Relaxed point defects in Hg4BeSe5 (I-4)

Each is one defect in a periodic cell, named by the atoms that it adds and removes. Nearby atoms may have rearranged, and its site needn't be the most stable one. Unless it was free, the lattice is the bulk crystal's, which may come from another functional.

Na in place of one Hg atom (Be5Hg19NaSe25, charge -1), relaxed in r2SCAN+rVV10:
50
Lattice="0 9.3359 -5.9569 9.3359 0 -5.9569 -4.6679 -4.6679 -8.9354" pbc="T T T"
Hg 3.748 1.996 -17.868
Se 0.003 4.676 -16.41
Se 5.454 3.012 -16.14
Se 3.838 6.301 -16.092
Hg 2.742 -0.811 -14.873
Hg 0.923 2.71 -14.89
Be 4.572 4.652 -14.861
Se -3.037 5.422 -13.709
Se 6.315 5.457 -13.666
Se 2.957 3.838 -13.564
Se 4.719 -0.047 -13.375
Se 0.846 -1.67 -13.174
Se -0.797 1.657 -13.168
Hg -2.029 3.77 -11.98
Hg 2.039 -3.736 -11.902
Be 0.016 -0.011 -11.92
Hg 3.763 1.905 -11.931
Hg 7.334 3.753 -11.928
Hg 1.935 5.638 -11.899
Hg 5.618 7.37 -11.947
Na 5.667 -2.063 -11.844
Se 7.67 8.532 -10.69
Se -1.657 -0.775 -10.64
Se 1.683 0.769 -10.642
Se -0.041 4.633 -10.443
Se 5.453 3.001 -10.198
Se 3.87 6.363 -10.217
Hg -1.028 6.691 -9.077
Be 4.658 4.684 -8.974
Hg -0.993 -2.713 -8.915
Hg 2.65 -1.025 -8.929
Hg -2.717 0.947 -8.906
Hg 6.686 0.965 -8.918
Hg 0.96 2.68 -8.943
Hg 2.653 8.397 -8.905
Se 3.001 3.888 -7.692
Se 6.326 5.486 -7.704
Se 4.662 0.006 -7.49
Se 0.729 7.577 -7.281
Se 0.749 -1.651 -7.191
Se -0.773 1.702 -7.213
Se 8.551 1.695 -7.186
Hg 3.812 2.002 -5.979
Be 0.026 9.28 -6.031
Be 0.045 0.065 -5.909
Hg 1.968 5.597 -5.939
Se -1.65 -0.68 -4.734
Se 1.751 0.837 -4.707
Se -0.01 4.652 -4.455
Hg 0.959 2.68 -2.943

Na in place of one Hg atom (Be5Hg19NaSe25, charge +1), loosely relaxed in r2SCAN+rVV10:
50
Lattice="0 9.3359 -5.9569 9.3359 0 -5.9569 -4.6679 -4.6679 -8.9354" pbc="T T T"
Hg 3.71 2.001 -17.886
Na 6.461 6.337 -16.863
Se -0.064 4.731 -16.362
Se 5.407 2.936 -16.091
Se 3.818 6.288 -16.132
Hg 2.279 -1.185 -15.13
Hg 0.926 2.83 -14.863
Be 4.49 4.626 -14.875
Se 6.241 5.498 -13.676
Se -3.194 5.513 -13.551
Se 2.992 3.753 -13.491
Se 0.693 -1.763 -13.166
Se -0.79 1.609 -13.234
Se 5.559 -0.291 -12.628
Hg -2.227 3.498 -12.18
Hg 3.99 1.795 -11.993
Hg 7.349 3.761 -11.978
Hg 5.574 7.46 -11.992
Hg 1.993 -3.764 -11.864
Be -0.02 -0.024 -11.927
Hg 1.946 5.692 -11.943
Se 1.775 0.717 -10.812
Se 7.592 8.538 -10.673
Se -1.654 -0.738 -10.558
Se -0.183 4.704 -10.64
Se 3.848 6.424 -10.254
Se 5.479 3.148 -10.207
Hg 1.132 2.762 -9.335
Hg 2.573 -1.057 -8.99
Be 4.658 4.803 -8.962
Hg 2.711 8.468 -9.001
Hg 6.607 1.15 -8.861
Hg -1.13 -2.737 -8.811
Hg -2.626 1.05 -8.781
Hg -0.657 6.203 -8.595
Se 2.99 3.904 -7.774
Se 6.306 5.562 -7.655
Se 4.594 0.033 -7.559
Se -0.546 1.953 -7.395
Se 0.696 -1.607 -7.221
Se 8.607 1.743 -7.235
Se 0.823 7.729 -7.22
Be -0.05 0.235 -6.126
Hg 3.594 1.934 -6.032
Hg 1.976 5.54 -6.002
Be 9.264 0.01 -5.933
Se -1.976 -0.358 -5.067
Se 1.551 0.844 -4.684
Se -0.028 4.736 -4.509
Hg 1.061 2.867 -3.006

One interstitial Na atom (Be5Hg20NaSe25, charge +1), relaxed in r2SCAN+rVV10:
51
Lattice="0 9.3359 -5.9569 9.3359 0 -5.9569 -4.6679 -4.6679 -8.9354" pbc="T T T"
Hg 3.715 1.977 -17.894
Se -0.029 4.656 -16.397
Se 3.888 6.3 -16.16
Se 5.439 2.957 -16.137
Hg 1.026 2.708 -14.962
Hg 2.666 -0.941 -14.899
Be 4.709 4.659 -14.889
Se -2.971 5.428 -13.669
Se 3 3.936 -13.633
Se 6.418 5.431 -13.641
Se 4.691 -0.013 -13.47
Se 0.782 -1.706 -13.204
Se -0.627 1.782 -13.059
Hg 5.523 -2.035 -11.995
Hg 3.751 1.987 -12.039
Hg 1.955 -3.749 -11.906
Be 0.018 -0.043 -11.936
Hg 1.961 5.634 -11.872
Hg 5.66 7.315 -11.907
Hg -2.028 3.801 -11.833
Hg 7.13 3.636 -11.708
Se -1.664 -0.787 -10.677
Se 1.796 0.614 -10.743
Se 7.673 8.549 -10.66
Se 0.004 4.671 -10.367
Se 3.882 6.347 -10.198
Se 5.3 2.905 -10.073
Hg 1.094 2.475 -9.14
Hg -1.054 6.89 -9.147
Hg -0.929 -2.68 -8.959
Hg 2.713 -1.052 -8.862
Hg -2.626 0.947 -8.935
Be 4.594 4.687 -8.905
Hg 2.65 8.369 -8.933
Hg 6.663 0.91 -8.806
Se 6.331 5.437 -7.704
Se 2.906 3.923 -7.636
Se 4.657 -0.035 -7.404
Na 0.003 4.679 -7.449
Se 0.757 -1.666 -7.202
Se 8.588 1.68 -7.204
Se -0.751 1.776 -7.244
Se 0.758 7.591 -7.228
Be 0.003 0.069 -6.007
Hg 3.689 1.983 -5.977
Be 0.011 9.302 -5.981
Hg 2.174 5.748 -5.714
Se -1.79 -0.634 -4.84
Se 1.665 0.779 -4.703
Se -0.007 4.657 -4.505
Hg 0.966 2.686 -2.998

One interstitial Zn atom (Be5Hg20Se25Zn, charge +2), relaxed in r2SCAN+rVV10:
51
Lattice="0 9.3359 -5.9569 9.3359 0 -5.9569 -4.6679 -4.6679 -8.9354" pbc="T T T"
Hg 3.773 2.05 -17.867
Se 0.001 4.709 -16.329
Se 5.474 2.999 -16.128
Hg 0.952 2.683 -14.926
Be 4.651 4.654 -14.883
Hg 2.625 -0.653 -14.776
Se -2.979 5.424 -13.671
Se 2.993 3.835 -13.648
Se 6.281 5.453 -13.59
Se 4.741 -0.026 -13.395
Se -0.771 1.699 -13.18
Se 0.835 -1.684 -13.128
Hg 5.368 -2.151 -11.999
Hg 7.342 3.66 -11.982
Hg 1.992 5.591 -11.98
Hg 1.992 -3.782 -11.857
Be 0.004 0.023 -11.943
Hg 3.731 1.961 -11.932
Hg -2.008 3.725 -11.907
Hg 5.697 7.36 -11.835
Se 1.68 0.802 -10.696
Se 7.693 8.594 -10.661
Se -1.618 -0.773 -10.635
Se 0.032 4.627 -10.488
Se 3.881 6.296 -10.251
Se 5.45 3.023 -10.239
Se 3.826 -2.981 -10.106
Hg -2.654 0.963 -8.951
Hg 0.896 2.651 -8.968
Be 4.666 4.669 -8.964
Hg -1.044 6.438 -8.978
Hg -0.949 -2.648 -8.877
Hg 2.574 -0.889 -8.931
Hg 6.404 1.018 -8.865
Hg 2.87 8.301 -8.922
Se 2.98 3.848 -7.75
Se 6.355 5.49 -7.75
Se 4.577 -0.085 -7.382
Se 8.553 1.725 -7.267
Se 0.759 7.629 -7.273
Se 0.774 -1.675 -7.167
Se -0.772 1.651 -7.212
Hg 3.972 2.075 -6.067
Be -0.011 0.001 -5.926
Hg 2.097 5.374 -5.853
Se -1.735 -0.757 -4.652
Se 1.694 0.794 -4.655
Se -0.063 4.746 -4.548
Zn -0.013 0.01 -2.986
Hg 1.01 2.934 -3.017
Be 0.008 0.016 -0.048

One interstitial B atom (BBe5Hg20Se25, charge +3), loosely relaxed in r2SCAN+rVV10:
51
Lattice="0 9.3359 -5.9569 9.3359 0 -5.9569 -4.6679 -4.6679 -8.9354" pbc="T T T"
Hg 3.851 1.982 -17.828
Se 0.049 4.653 -16.409
Se 5.556 3.001 -16.07
Hg 2.723 -0.897 -14.921
Hg 1.079 2.747 -14.911
Be 4.681 4.706 -14.928
Be 4.684 -4.614 -14.792
Se 6.397 5.486 -13.689
Se 3.121 3.826 -13.601
Se -2.964 5.536 -13.581
Se 4.592 0.037 -13.325
Se 0.781 -1.583 -13.22
Se -0.653 1.766 -13.155
Hg 1.879 5.739 -12.475
Hg 6.044 7.663 -12.333
Hg -2.219 3.548 -12.097
Hg 1.955 -3.603 -11.945
Hg 5.613 -1.907 -11.875
Be -0.015 0.03 -11.895
Hg 3.883 2.038 -11.766
Hg 7.346 4.017 -11.778
Se 1.738 0.777 -10.723
Se -1.695 -0.712 -10.649
Se 7.69 8.572 -10.563
Se 3.878 -2.998 -10.214
Se 0.526 4.665 -10.164
Se 5.563 3.072 -10.104
Se 3.608 6.207 -10.121
B 2.275 4.992 -9.325
Hg -1.009 -2.721 -9.09
Hg 2.64 -1.031 -8.978
Hg 6.741 1.013 -8.907
Hg 0.576 2.139 -8.925
Hg -0.852 6.673 -8.924
Hg -2.727 0.845 -8.807
Be 4.785 4.721 -8.836
Hg 2.612 8.505 -8.75
Se 2.933 3.954 -7.778
Se 6.436 5.536 -7.659
Se 4.575 0.136 -7.545
Se 0.638 -1.54 -7.306
Se 8.558 1.696 -7.135
Se 0.772 7.672 -7.09
Se -0.957 1.734 -6.991
Be -0.067 0.021 -5.881
Hg 2.094 5.713 -5.862
Hg 3.819 1.598 -5.567
Se -1.679 -0.823 -4.615
Se 1.578 0.777 -4.589
Se 0.102 4.71 -4.452
Hg 0.896 2.746 -2.898

One interstitial B atom (BBe5Hg20Se25, charge +1), loosely relaxed in r2SCAN+rVV10:
51
Lattice="0 9.3359 -5.9569 9.3359 0 -5.9569 -4.6679 -4.6679 -8.9354" pbc="T T T"
Hg 3.734 1.941 -17.952
Se -0.025 4.642 -16.324
Se 5.367 2.959 -16.105
Be 4.582 -4.513 -14.871
Hg 2.698 -0.891 -14.878
Be 4.625 4.688 -14.903
Hg 0.93 2.654 -14.809
Se 6.388 5.382 -13.678
Se 3 3.883 -13.608
Se 4.632 -0.004 -13.348
Se 0.726 -1.598 -13.235
Se -0.783 1.82 -12.975
Hg 6.094 7.508 -12.304
Hg 7.773 3.87 -11.954
Hg 1.822 -3.613 -11.882
Hg 5.622 -1.966 -11.853
Be -0.005 0.027 -11.903
Hg 3.836 2.045 -11.886
Hg -2.234 3.864 -11.892
Hg 1.855 5.449 -11.901
Se 1.758 0.717 -10.732
Se -1.644 -0.801 -10.616
Se 7.63 8.665 -10.563
Se 5.768 3.079 -10.427
Se -0.16 4.708 -10.402
Se 3.841 -3.004 -10.219
Se 3.429 6.149 -9.684
Hg 0.507 2.486 -9.273
Hg 6.601 0.995 -8.962
Be 4.909 4.512 -9.036
Hg -0.845 -2.643 -8.879
Hg 2.704 -0.969 -8.921
Hg -2.783 0.877 -8.929
Hg -0.851 6.773 -8.88
Hg 2.429 8.752 -8.659
Se 3.186 3.134 -8.241
B 2.907 5.046 -8.133
Se -3.026 -3.756 -7.713
Se 6.367 5.489 -7.685
Se 4.651 0.047 -7.419
Se 8.494 1.773 -7.251
Se -0.818 1.621 -7.237
Se 0.866 -1.677 -7.138
Se 0.662 7.753 -7.027
Hg 2.553 5.708 -6.151
Be -0.005 -0.011 -5.956
Hg 3.602 1.995 -5.82
Se -1.68 -0.774 -4.688
Se 1.564 0.88 -4.641
Se 0.341 4.894 -4.582
Hg 0.84 2.918 -2.957

One interstitial B atom (BBe5Hg20Se25, charge +2, atomic moments summing to 0.7 μB), loosely relaxed in r2SCAN+rVV10:
51
Lattice="0 9.3359 -5.9569 9.3359 0 -5.9569 -4.6679 -4.6679 -8.9354" pbc="T T T"
Hg 3.749 2.047 -17.908
Se 0.013 4.646 -16.315
Se 5.45 3.008 -16.132
Hg 2.777 -0.892 -14.942
Be 4.658 4.704 -14.917
Be 4.6 -4.571 -14.836
Hg 0.953 2.618 -14.836
Se 3.015 3.866 -13.655
Se -2.99 5.507 -13.674
Se 6.375 5.406 -13.644
Se 4.651 -0.007 -13.351
Se 0.857 -1.575 -13.202
Se -0.827 1.701 -13.158
Hg 6.048 7.537 -12.268
Hg -2.093 3.756 -11.959
Hg 1.782 5.422 -12.03
Hg 5.652 -1.997 -11.925
Be -0.01 0.034 -11.932
Hg 3.793 2.024 -11.896
Hg 7.672 3.836 -11.929
Hg 1.906 -3.565 -11.792
Se 1.737 0.76 -10.735
Se -1.621 -0.776 -10.61
Se 7.61 8.682 -10.554
Se 5.658 3.072 -10.372
Se -0.103 4.666 -10.41
Se 3.907 -2.957 -10.19
Se 3.462 6.221 -9.706
Hg 0.575 2.485 -9.178
Hg 2.642 -0.972 -8.956
Be 4.906 4.571 -9.001
Hg -0.977 6.732 -8.994
Hg -0.862 -2.657 -8.899
Hg -2.785 0.907 -8.932
Hg 6.603 1.04 -8.948
Hg 2.483 8.849 -8.665
B 2.879 5.146 -8.213
Se 3.214 3.282 -7.978
Se 6.418 5.49 -7.697
Se 4.614 0.053 -7.469
Se 0.844 -1.668 -7.161
Se -0.841 1.635 -7.21
Se 8.518 1.712 -7.248
Se 0.629 7.751 -7.17
Hg 2.144 5.701 -6.187
Be -0.026 -0.016 -5.967
Hg 3.845 1.653 -5.527
Se -1.718 -0.729 -4.705
Se 1.523 0.919 -4.653
Se 0.222 4.849 -4.524
Hg 0.896 2.914 -2.882

One interstitial F atom (Be5FHg20Se25, charge -1), loosely relaxed in r2SCAN+rVV10:
51
Lattice="0 9.3359 -5.9569 9.3359 0 -5.9569 -4.6679 -4.6679 -8.9354" pbc="T T T"
Hg 3.795 1.998 -17.902
Se -0.029 4.57 -16.465
Se 5.497 2.992 -16.151
Hg 2.724 -0.996 -15.045
Hg 1.021 2.65 -14.91
Be 4.681 4.679 -14.946
Se 3.033 3.869 -13.672
Se -2.955 5.431 -13.727
Se 6.281 5.57 -13.645
Se 4.626 0.044 -13.479
Se 0.854 -1.635 -13.214
Se -0.745 1.722 -13.187
Hg 5.607 -1.969 -12.089
Hg 1.926 5.721 -12.126
Be 0.059 0.045 -11.956
Hg 1.917 -3.743 -11.949
Hg 3.862 2.077 -11.875
Hg -1.974 3.808 -11.895
Hg 7.326 3.908 -11.866
Hg 5.54 7.482 -11.892
Se 1.806 0.732 -10.738
Se 7.658 8.54 -10.674
Se -1.534 -0.786 -10.607
Se 0.117 4.585 -10.485
Se 3.907 -3.025 -10.308
Se 3.837 6.294 -10.28
Se 5.514 2.963 -10.111
Hg 2.613 -1.136 -8.981
Hg 1.104 2.559 -8.998
Be 4.658 4.662 -8.995
Hg -0.868 6.458 -8.953
Hg 2.624 8.282 -9.001
Hg -0.718 -2.798 -8.921
Hg 6.562 0.539 -8.884
Hg -2.643 0.904 -8.909
Se 2.962 3.981 -7.697
Se 6.355 5.472 -7.743
Se 4.509 0.068 -7.42
Se 8.53 1.602 -7.277
Se -0.789 1.862 -7.308
Se 0.762 -1.556 -7.22
Se 0.764 7.638 -7.242
Be 9.321 0.007 -5.991
Hg 3.716 2.162 -5.959
Hg 1.953 5.65 -5.873
Be -0.417 0.87 -5.305
Se -1.659 -0.98 -4.749
Se 1.782 0.801 -4.714
F -0.995 1.858 -4.379
Se 0.072 4.653 -4.381
Hg 1.166 2.606 -2.845

One interstitial F atom (Be5FHg20Se25, charge +1), loosely relaxed in r2SCAN+rVV10:
51
Lattice="0 9.3359 -5.9569 9.3359 0 -5.9569 -4.6679 -4.6679 -8.9354" pbc="T T T"
Hg 3.719 1.938 -17.924
Se 1.719 0.854 -16.531
Se -0.031 4.637 -16.28
Se 3.8 6.248 -16.184
Se 5.387 2.951 -16.125
Be 4.624 -4.643 -14.861
Be 4.633 4.668 -14.895
Hg 2.485 -0.974 -14.808
Hg 0.922 2.654 -14.771
F 5.387 -0.311 -13.878
Se 6.327 5.49 -13.686
Se 2.919 4.027 -13.624
Se -3.068 5.52 -13.586
Se 0.582 -1.871 -13.214
Se -0.83 1.612 -13.138
Se 3.792 0.054 -12.571
Hg 7.549 3.8 -12.105
Be -0.063 -0.166 -11.968
Hg 4.19 2.586 -11.974
Hg -2.066 3.716 -11.966
Hg 1.874 -3.833 -11.917
Hg 5.594 7.364 -11.946
Hg 1.952 5.727 -11.755
Hg 5.672 -2.038 -11.721
Se 1.802 0.524 -10.892
Se -1.711 -0.844 -10.654
Se 7.63 8.513 -10.662
Se -0.038 4.59 -10.443
Se 5.767 3.143 -10.097
Se 3.927 6.395 -10.148
Hg 1.228 2.611 -9.215
Hg -2.418 1.146 -9.111
Hg -0.894 6.644 -8.975
Hg -1.015 -2.688 -8.912
Hg 2.597 -1.088 -8.926
Be 4.759 4.736 -8.901
Hg 2.684 8.446 -8.886
Hg 6.661 0.927 -8.812
Se 3.041 3.879 -7.746
Se 4.602 -0.049 -7.52
Se -0.603 1.714 -7.344
Se 0.729 -1.691 -7.192
Se 0.761 7.691 -7.207
Se 8.517 1.757 -7.108
Hg 3.543 1.877 -6.073
Be -0.024 0.022 -5.998
Hg 2.019 5.618 -6.026
Se -1.695 -0.724 -4.696
Se 1.596 0.775 -4.665
Se 0.07 4.683 -4.503
Hg 0.842 2.694 -2.962

One interstitial F atom (Be5FHg20Se25, atomic moments summing to 0.7 μB), loosely relaxed in r2SCAN+rVV10:
51
Lattice="0 9.3359 -5.9569 9.3359 0 -5.9569 -4.6679 -4.6679 -8.9354" pbc="T T T"
Be 4.636 4.67 -20.82
Hg 3.691 2 -17.926
Se -0.024 4.718 -16.311
Se 3.885 6.286 -16.168
Se 5.377 2.946 -16.092
Hg 2.706 -0.913 -14.934
Be 4.616 4.673 -14.86
Hg 0.903 2.722 -14.842
F 5.814 -0.86 -14.276
Se 2.926 3.977 -13.594
Se -3.017 5.398 -13.59
Se 6.306 5.496 -13.635
Se 0.702 -1.751 -13.278
Se -0.806 1.645 -13.169
Se 3.92 -0.104 -12.702
Be 0.024 -0.083 -11.982
Hg 4.065 2.356 -11.952
Hg 1.92 -3.67 -11.885
Hg 5.726 -1.992 -11.93
Hg -2.029 3.671 -11.878
Hg 7.426 3.841 -11.946
Hg 5.567 7.42 -11.918
Hg 1.906 5.705 -11.806
Se 1.721 0.737 -10.758
Se -1.633 -0.782 -10.728
Se 7.61 8.576 -10.649
Se -0.045 4.626 -10.388
Se 3.876 6.38 -10.165
Se 5.627 3.079 -10.072
Hg 2.598 -1.044 -9.01
Hg -2.534 1.07 -9.036
Hg 0.995 2.582 -9.013
Hg -1.092 -2.6 -8.915
Be 4.677 4.721 -8.898
Hg -0.952 6.644 -8.945
Hg 2.7 8.44 -8.866
Hg 6.657 0.895 -8.808
Se 2.966 3.892 -7.714
Se 6.34 5.531 -7.637
Se 4.576 -0.017 -7.502
Se 0.728 -1.665 -7.219
Se -0.777 1.708 -7.206
Se 8.566 1.71 -7.176
Se 0.752 7.677 -7.216
Be -0.024 0.01 -5.958
Hg 3.599 1.95 -6.008
Hg 1.996 5.63 -5.988
Se -1.692 -0.758 -4.681
Se 1.625 0.777 -4.669
Se 0.05 4.694 -4.454
Hg 0.965 2.705 -2.949
